Relaxed structures: Fm-3m SrF2(111) on R-3m MgB9N(10-11)

5 cells of SrF2(111) on 2 of MgB9N(10-11), with [1-21] along [1-10-1]; the film is strained by +4.9% and −1.1% in the plane and −1.5% along its normal. The learned potential PET-MAD placed the film on the substrate, for up to three pairs of terminations. DFT then relaxed up to 6 Å on each side of the interface, with the rest of the substrate held and the rest of the film rigid, and the same atoms of each slab alone.

The interface (144 B, 60 F, 16 Mg, 16 N and 30 Sr atoms), relaxed in r2SCAN+rVV10:
266
Lattice="2.7379 6.8397 0 -8.2138 6.8397 0 0 0 50.4" pbc="T T F"
B 0 3.509 6.804
B -2.738 10.348 6.804
B -3.538 5.949 6.907
B 1.938 5.949 6.907
B -1.937 5.95 6.907
B -4.675 12.79 6.907
B -0.003 0.467 6.953
B -2.741 7.307 6.953
N -2.737 2.497 7.052
N -5.475 9.336 7.052
Mg -5.471 7.343 7.273
Mg 0.005 7.343 7.273
B -1.503 3.034 7.541
B -4.571 4.779 7.477
B -0.9 4.781 7.474
B 0.905 4.779 7.477
B -6.711 9.876 7.537
B -4.241 9.874 7.541
B -1.235 9.876 7.537
B -3.638 11.621 7.474
B 0.001 2.02 7.586
B -2.737 8.86 7.586
B -5.475 5.128 9.001
B 0.001 5.128 9.001
B -0.881 2.346 9.128
B 0.882 2.346 9.127
B -4.022 4.061 9.062
B -1.452 4.062 9.062
B 1.453 4.06 9.062
B -3.619 9.186 9.128
B -1.856 9.186 9.127
B -4.19 10.902 9.062
Mg -2.738 6.588 9.303
Mg -5.476 13.428 9.303
N -2.737 4.525 9.7
N -5.475 11.364 9.7
B -5.476 6.608 9.793
B 0 6.608 9.793
B 0.001 3.638 9.998
B -6.347 8.105 9.961
B -4.605 8.107 9.963
B -0.872 8.105 9.961
B 0.871 8.107 9.963
B -2.737 10.478 9.998
B -2.738 4.572 11.201
B -5.476 11.412 11.201
B -6.347 6.933 11.259
B -4.605 6.933 11.259
B -0.871 6.933 11.259
B 0.871 6.933 11.259
B -5.476 8.454 11.415
B 0 8.454 11.415
N 0 3.639 11.525
N -2.738 10.479 11.525
Mg 0 1.61 12.007
Mg -2.738 8.45 12.007
B -3.623 5.843 12.1
B -1.853 5.843 12.1
B 1.853 5.843 12.1
B -4.591 12.683 12.1
B -2.738 3.097 12.227
B -4.193 4.141 12.167
B -1.283 4.141 12.167
B 1.283 4.141 12.167
B -5.476 9.937 12.227
B -4.021 10.981 12.167
B -2.738 6.198 13.592
B -5.476 13.037 13.592
B -3.623 3.452 13.719
B -1.853 3.452 13.719
B -4.193 5.154 13.653
B -1.283 5.154 13.653
B 1.283 5.154 13.653
B -6.361 10.291 13.719
B -4.591 10.291 13.719
B -4.021 11.994 13.653
Mg -5.476 7.685 13.813
Mg 0 7.685 13.813
N -5.476 5.656 14.295
N 0 5.656 14.295
B 0 0.841 14.405
B -2.738 7.68 14.405
B -0.871 2.362 14.56
B 0.871 2.362 14.56
B -2.738 4.723 14.618
B -3.609 9.202 14.56
B -1.867 9.202 14.56
B -5.476 11.563 14.618
B -5.476 5.668 15.815
B 0 5.668 15.815
B -0.871 1.19 15.873
B -7.342 8.029 15.873
B -3.609 8.029 15.873
B -1.867 8.029 15.873
B 0 2.711 16.029
B -2.738 9.55 16.029
N -2.738 4.735 16.138
N -5.476 11.575 16.138
Mg -2.738 2.706 16.62
Mg -5.476 9.546 16.62
B -6.361 6.939 16.714
B -4.591 6.939 16.714
B -0.885 6.939 16.714
B 0.885 6.939 16.714
B 0 4.193 16.841
B -4.021 5.237 16.781
B -1.455 5.237 16.781
B 1.455 5.237 16.781
B -2.738 11.033 16.841
B -4.193 12.077 16.781
B -5.476 7.294 18.206
B 0 7.294 18.206
B -4.591 4.548 18.333
B -0.885 4.548 18.333
B 0.885 4.548 18.333
B -6.931 6.25 18.267
B -4.021 6.25 18.267
B -1.455 6.25 18.267
B 1.455 6.25 18.267
B -3.623 11.387 18.333
Mg 0 1.942 18.427
Mg -2.738 8.781 18.427
N -2.738 6.752 18.909
N -5.476 13.592 18.909
B -5.476 8.776 19.018
B 0 8.776 19.018
B -3.609 3.458 19.174
B -1.867 3.458 19.174
B -5.476 5.819 19.232
B 0 5.819 19.232
B -6.347 10.298 19.174
B -4.605 10.298 19.174
B -2.739 6.768 20.43
B -5.477 13.599 20.444
B -1.865 2.291 20.489
B -6.334 9.116 20.498
B -4.613 9.125 20.49
B -0.868 9.129 20.484
B -2.74 3.819 20.631
N 0 5.857 20.744
B -5.476 10.64 20.655
N -5.48 5.855 20.751
Mg 0.078 3.803 21.101
Mg -2.785 10.63 21.099
B -0.891 1.197 21.345
B -7.32 8.035 21.348
B -3.628 8.047 21.326
B -1.848 8.045 21.326
B -6.76 6.336 21.404
B -4.196 6.348 21.387
B -1.283 6.342 21.382
B 1.281 6.337 21.396
B -2.746 5.3 21.453
B -5.478 12.124 21.477
B -2.74 8.377 22.833
B -0.011 1.532 22.858
B -6.706 7.387 22.933
B -4.245 7.388 22.889
B -1.238 7.377 22.884
B 1.226 7.37 22.905
Mg -2.696 2.947 22.996
B -1.84 5.65 22.965
B -3.663 5.665 22.979
B 1.808 5.658 23.006
B -4.564 12.483 23.03
B 0.009 3.106 23.428
B -4.591 4.417 23.485
B -0.859 4.448 23.497
B 0.801 4.458 23.512
N -5.467 7.853 23.538
B -2.696 9.932 23.49
B -3.548 11.279 23.501
N -0.013 7.82 23.57
Mg -5.54 9.874 23.595
B -0.043 0.086 23.809
B -2.723 6.919 23.75
F -2.609 7.08 25.162
F -0.201 0.27 25.253
F -5.631 10.007 25.622
F -1.29 4.541 26.246
F -5.133 5.835 26.193
Sr -0.333 6.708 26.211
Sr 0.188 2.746 26.391
Sr -3.571 4.173 26.523
Sr -4.418 8.045 26.483
Sr -4.61 12.082 26.492
F -2.23 2.046 27.059
F 1.237 5.027 27.158
F -3.162 10.139 27.202
F -6.739 7.704 27.285
F -2.737 6.425 27.431
F -0.328 6.799 28.846
F 0.136 2.733 28.859
F -3.653 4.023 28.926
F -4.726 12.201 28.905
F -4.305 8.168 28.952
Sr -2.202 2.181 29.667
Sr 1.069 4.96 29.682
Sr -2.736 6.335 29.748
Sr -6.605 7.683 29.732
Sr -3.286 10.38 29.718
F -1.284 4.472 30.51
F -5.117 5.84 30.51
F 2.001 7.207 30.51
F -1.832 8.575 30.51
F -5.665 9.943 30.51
F -2.213 2.227 32.187
F 1.072 4.963 32.187
F -2.761 6.33 32.187
F -6.594 7.698 32.187
F -3.308 10.434 32.187
Sr -1.292 4.489 32.991
Sr -5.125 5.857 32.991
Sr 1.994 7.225 32.991
Sr -1.839 8.593 32.991
Sr -5.672 9.961 32.991
F 0.176 2.648 33.794
F -3.657 4.016 33.794
F -0.372 6.752 33.794
F -4.205 8.119 33.794
F -4.752 12.223 33.794
F -1.301 4.506 35.471
F -5.134 5.874 35.471
F 1.985 7.242 35.471
F -1.848 8.61 35.471
F -5.681 9.978 35.471
Sr 0.168 2.665 36.275
Sr -3.665 4.033 36.275
Sr -0.379 6.769 36.275
Sr -4.212 8.137 36.275
Sr -4.76 12.241 36.275
F -2.197 2.192 37.078
F 1.089 4.928 37.078
F -2.744 6.296 37.078
F -6.577 7.663 37.078
F -3.292 10.399 37.078
F 0.159 2.683 38.755
F -3.674 4.051 38.755
F -0.388 6.786 38.755
F -4.221 8.154 38.755
F -4.769 12.258 38.755
Sr -2.208 2.209 39.56
Sr 1.078 4.945 39.56
Sr -2.755 6.313 39.56
Sr -6.588 7.681 39.56
Sr -3.303 10.417 39.56
F -1.282 4.475 40.371
F -5.116 5.843 40.371
F 2.003 7.21 40.371
F -1.83 8.579 40.371
F -5.663 9.946 40.371
F -2.218 2.25 42.018
F 1.068 4.986 42.018
F -2.765 6.354 42.018
F -6.598 7.721 42.018
F -3.313 10.457 42.018
Sr -1.298 4.512 42.825
Sr -5.131 5.88 42.825
Sr 1.987 7.248 42.825
Sr -1.846 8.616 42.825
Sr -5.679 9.983 42.825
F 0.17 2.697 43.602
F -3.663 4.064 43.602
F -0.377 6.8 43.602
F -4.21 8.168 43.602
F -4.758 12.272 43.602

The strained slab of Fm-3m SrF2(111) alone (60 F and 30 Sr atoms), relaxed in r2SCAN+rVV10:
90
Lattice="2.7379 6.8397 0 -8.2138 6.8397 0 0 0 32" pbc="T T F"
F -1.321 4.476 7.028
F -5.151 5.842 7.03
F 1.968 7.211 7.032
F -1.867 8.58 7.028
F -5.698 9.946 7.027
Sr 0.148 2.657 7.809
Sr -3.685 4.026 7.808
Sr -0.401 6.762 7.809
Sr -4.234 8.129 7.809
Sr -4.782 12.233 7.809
F -2.218 2.183 8.617
F 1.066 4.921 8.618
F -2.762 6.29 8.616
F -6.599 7.654 8.617
F -3.313 10.389 8.618
F 0.131 2.696 10.262
F -3.701 4.066 10.261
F -0.417 6.801 10.264
F -4.25 8.167 10.262
F -4.798 12.273 10.261
Sr -2.235 2.224 11.075
Sr 1.049 4.962 11.075
Sr -2.784 6.329 11.076
Sr -6.616 7.698 11.075
Sr -3.33 10.433 11.075
F -1.313 4.49 11.881
F -5.146 5.858 11.881
F 1.973 7.226 11.881
F -1.86 8.594 11.881
F -5.694 9.962 11.881
F -2.242 2.245 13.558
F 1.044 4.981 13.558
F -2.79 6.349 13.558
F -6.623 7.717 13.558
F -3.337 10.453 13.558
Sr -1.32 4.507 14.361
Sr -5.153 5.875 14.361
Sr 1.965 7.243 14.361
Sr -1.868 8.611 14.361
Sr -5.701 9.979 14.361
F 0.147 2.666 15.165
F -3.686 4.034 15.165
F -0.4 6.77 15.165
F -4.233 8.138 15.165
F -4.781 12.242 15.165
F -1.329 4.525 16.842
F -5.162 5.893 16.842
F 1.956 7.261 16.842
F -1.877 8.629 16.842
F -5.71 9.997 16.842
Sr 0.14 2.683 17.645
Sr -3.693 4.051 17.645
Sr -0.408 6.787 17.645
Sr -4.241 8.155 17.645
Sr -4.788 12.259 17.645
F -2.225 2.21 18.449
F 1.06 4.946 18.449
F -2.773 6.314 18.449
F -6.606 7.682 18.449
F -3.321 10.418 18.449
F 0.131 2.701 20.126
F -3.702 4.069 20.126
F -0.417 6.805 20.126
F -4.25 8.173 20.126
F -4.797 12.277 20.126
Sr -2.236 2.228 20.931
Sr 1.049 4.964 20.931
Sr -2.784 6.332 20.931
Sr -6.617 7.7 20.931
Sr -3.331 10.435 20.931
F -1.311 4.493 21.742
F -5.144 5.861 21.742
F 1.974 7.229 21.742
F -1.859 8.597 21.742
F -5.692 9.965 21.742
F -2.246 2.268 23.389
F 1.039 5.004 23.389
F -2.794 6.372 23.389
F -6.627 7.74 23.389
F -3.341 10.476 23.389
Sr -1.327 4.53 24.195
Sr -5.16 5.898 24.195
Sr 1.959 7.266 24.195
Sr -1.874 8.634 24.195
Sr -5.707 10.002 24.195
F 0.142 2.715 24.973
F -3.691 4.083 24.973
F -0.406 6.819 24.973
F -4.239 8.187 24.973
F -4.787 12.291 24.973

The interface (144 B, 60 F, 16 Mg, 16 N and 30 Sr atoms), relaxed in r2SCAN+rVV10:
266
Lattice="2.7379 6.8397 0 -8.2138 6.8397 0 0 0 50.4" pbc="T T F"
B -2.734 3.965 6.843
B -5.472 10.805 6.843
B -1.346 2.938 6.898
B -6.304 8.076 6.944
B -4.649 8.076 6.943
B -0.828 8.076 6.944
B 0.827 8.076 6.943
B -6.867 9.777 6.898
B -4.084 9.778 6.898
B -1.391 9.777 6.898
Mg -5.486 5.531 7.091
Mg -0.01 5.531 7.091
N 0.002 3.392 7.384
N -2.736 10.232 7.384
B -2.738 5.515 7.451
B -5.476 12.354 7.451
B -7.364 6.999 7.618
B -3.589 6.996 7.617
B -1.888 6.999 7.618
B 1.886 6.996 7.617
B -2.738 2.495 7.836
B -5.476 9.335 7.836
B 0.001 3.464 8.924
B -2.737 10.303 8.924
B -3.601 5.846 8.964
B -1.873 5.848 8.965
B 1.875 5.846 8.964
B -4.611 12.687 8.965
B 0 0.511 9.118
B -2.738 7.351 9.118
N -2.737 2.559 9.334
N -5.475 9.398 9.334
Mg -5.476 7.358 9.667
Mg 0 7.358 9.667
B -4.591 4.764 9.807
B -0.884 4.764 9.806
B 0.885 4.764 9.807
B -3.622 11.603 9.806
B 0.001 1.99 9.946
B -1.453 3.057 9.915
B -2.737 8.829 9.946
B -6.759 9.896 9.916
B -4.191 9.897 9.915
B -1.283 9.896 9.916
B -5.476 5.102 11.305
B 0 5.102 11.305
B -0.885 2.356 11.432
B 0.885 2.356 11.432
B -4.021 4.058 11.366
B -1.455 4.058 11.366
B 1.455 4.058 11.366
B -3.623 9.195 11.432
B -1.853 9.195 11.432
B -4.193 10.898 11.366
Mg -2.738 6.589 11.526
Mg -5.476 13.429 11.526
N -2.738 4.56 12.008
N -5.476 11.4 12.008
B -5.476 6.584 12.118
B 0 6.584 12.118
B 0 3.627 12.331
B -6.347 8.106 12.273
B -4.605 8.106 12.273
B -0.871 8.106 12.273
B 0.871 8.106 12.273
B -2.738 10.467 12.331
B -2.738 4.572 13.528
B -5.476 11.412 13.528
B -6.347 6.933 13.586
B -4.605 6.933 13.586
B -0.871 6.933 13.586
B 0.871 6.933 13.586
B -5.476 8.454 13.742
B 0 8.454 13.742
N 0 3.639 13.851
N -2.738 10.479 13.851
Mg 0 1.61 14.333
Mg -2.738 8.45 14.333
B -3.623 5.843 14.427
B -1.853 5.843 14.427
B 1.853 5.843 14.427
B -4.591 12.683 14.427
B -4.193 4.141 14.494
B -1.283 4.141 14.494
B 1.283 4.141 14.494
B -4.021 10.981 14.494
B -2.738 3.097 14.554
B -5.476 9.937 14.554
B -2.738 6.198 15.919
B -5.476 13.037 15.919
B -3.623 3.452 16.046
B -1.853 3.452 16.046
B -4.193 5.154 15.979
B -1.283 5.154 15.979
B 1.283 5.154 15.979
B -6.361 10.291 16.046
B -4.591 10.291 16.046
B -4.021 11.994 15.979
Mg -5.476 7.685 16.14
Mg 0 7.685 16.14
N -5.476 5.656 16.622
N 0 5.656 16.622
B 0 0.841 16.731
B -2.738 7.68 16.731
B -0.871 2.362 16.887
B 0.871 2.362 16.887
B -2.738 4.723 16.945
B -3.609 9.202 16.887
B -1.867 9.202 16.887
B -5.476 11.563 16.945
B -5.476 5.668 18.142
B 0 5.668 18.142
B -0.871 1.19 18.2
B -7.342 8.029 18.2
B -3.609 8.029 18.2
B -1.867 8.029 18.2
B 0 2.711 18.356
B -2.738 9.55 18.356
N -2.738 4.735 18.465
N -5.476 11.575 18.465
Mg -2.738 2.706 18.947
Mg -5.476 9.546 18.947
B -6.361 6.939 19.041
B -4.591 6.939 19.041
B -0.885 6.939 19.041
B 0.885 6.939 19.041
B -4.021 5.237 19.108
B -1.455 5.237 19.108
B 1.455 5.237 19.108
B -4.193 12.077 19.108
B 0 4.193 19.168
B -2.738 11.033 19.168
B -5.473 7.301 20.539
B 0.006 7.299 20.516
B -6.929 6.247 20.589
B 1.458 6.247 20.584
B -4.012 6.254 20.591
B -1.457 6.259 20.575
Mg 0.001 1.918 20.724
B -4.588 4.548 20.665
B 0.881 4.549 20.664
B -0.885 4.552 20.658
B -3.632 11.381 20.677
Mg -2.771 8.819 20.859
N -2.724 6.769 21.188
N -5.475 13.578 21.226
B 0.019 8.776 21.311
B -5.484 8.777 21.376
B -1.851 3.446 21.48
B -3.584 3.451 21.459
B -0.015 5.837 21.54
B -6.376 10.287 21.506
B -4.637 10.306 21.529
B -5.474 5.822 21.559
B -2.722 6.864 22.715
B -1.888 2.262 22.815
B -0.857 9.145 22.78
B -5.488 13.599 22.754
B -2.732 3.827 22.93
B -6.378 9.114 22.858
B -4.655 9.157 22.9
B -5.526 10.644 22.986
N -5.479 5.981 23.114
N -0.037 5.975 23.093
Mg -0.089 3.787 23.284
B -2.057 8.247 23.442
B -6.62 6.727 23.536
B 1.11 6.724 23.496
Mg -2.356 10.765 23.575
B -0.851 1.256 23.718
B -2.796 5.34 23.682
B -4.085 6.379 23.702
B -3.627 8.07 23.659
B -5.538 12.142 23.683
B -1.364 6.283 23.777
B -7.415 8.095 23.77
F -5.589 12.225 25.146
F -0.203 3.765 25.173
F -1.06 6.77 25.225
F -2.191 10.825 25.502
Sr -2.178 4.531 26.274
Sr -5.838 6.149 26.411
Sr 1.143 7.259 26.426
Sr -2.735 8.619 26.413
Sr -6.45 10.033 26.432
F -4.998 8.303 26.988
F -0.275 9.138 27.037
F -3.406 6.305 27.197
F -7.625 7.856 27.168
F -4.274 10.915 27.186
F 0.325 5.161 27.251
F -2.093 4.537 28.806
F -5.906 6.004 28.863
F 1.152 7.359 28.892
F -2.607 8.737 28.851
F -6.536 10.077 28.875
Sr -4.143 10.551 29.622
Sr 0.247 5.075 29.68
Sr -3.57 6.449 29.651
Sr -7.393 7.819 29.653
Sr -0.279 9.195 29.662
F -0.662 2.817 30.453
F -4.495 4.185 30.453
F -1.209 6.92 30.453
F -5.042 8.288 30.453
F -5.59 12.392 30.453
F 0.267 5.062 32.13
F -3.566 6.43 32.13
F -7.399 7.798 32.13
F -0.28 9.165 32.13
F -4.113 10.534 32.13
Sr -0.654 2.799 32.933
Sr -4.487 4.167 32.933
Sr -1.202 6.903 32.933
Sr -5.035 8.271 32.933
Sr -5.582 12.375 32.933
F -2.122 4.641 33.737
F -5.955 6.008 33.737
F 1.164 7.376 33.737
F -2.67 8.744 33.737
F -6.503 10.112 33.737
F -0.645 2.782 35.414
F -4.478 4.15 35.414
F -1.193 6.886 35.414
F -5.026 8.254 35.414
F -5.574 12.357 35.414
Sr -2.114 4.623 36.217
Sr -5.948 5.991 36.217
Sr 1.171 7.359 36.217
Sr -2.662 8.727 36.217
Sr -6.495 10.095 36.217
F 0.251 5.097 37.021
F -3.582 6.465 37.021
F -7.415 7.832 37.021
F -0.297 9.2 37.021
F -4.13 10.568 37.021
F -2.105 4.606 38.698
F -5.939 5.974 38.698
F 1.18 7.342 38.698
F -2.653 8.71 38.698
F -6.486 10.078 38.698
Sr 0.262 5.079 39.503
Sr -3.572 6.447 39.503
Sr -7.405 7.815 39.503
Sr -0.286 9.183 39.503
Sr -4.119 10.551 39.503
F -0.663 2.814 40.314
F -4.497 4.182 40.314
F -1.211 6.918 40.314
F -5.044 8.285 40.314
F -5.592 12.389 40.314
F 0.272 5.039 41.961
F -3.561 6.407 41.961
F -7.395 7.774 41.961
F -0.276 9.142 41.961
F -4.109 10.51 41.961
Sr -0.648 2.777 42.767
Sr -4.481 4.144 42.767
Sr -1.195 6.88 42.767
Sr -5.029 8.248 42.767
Sr -5.576 12.352 42.767
F -2.116 4.592 43.545
F -5.949 5.96 43.545
F 1.169 7.328 43.545
F -2.664 8.696 43.545
F -6.497 10.063 43.545
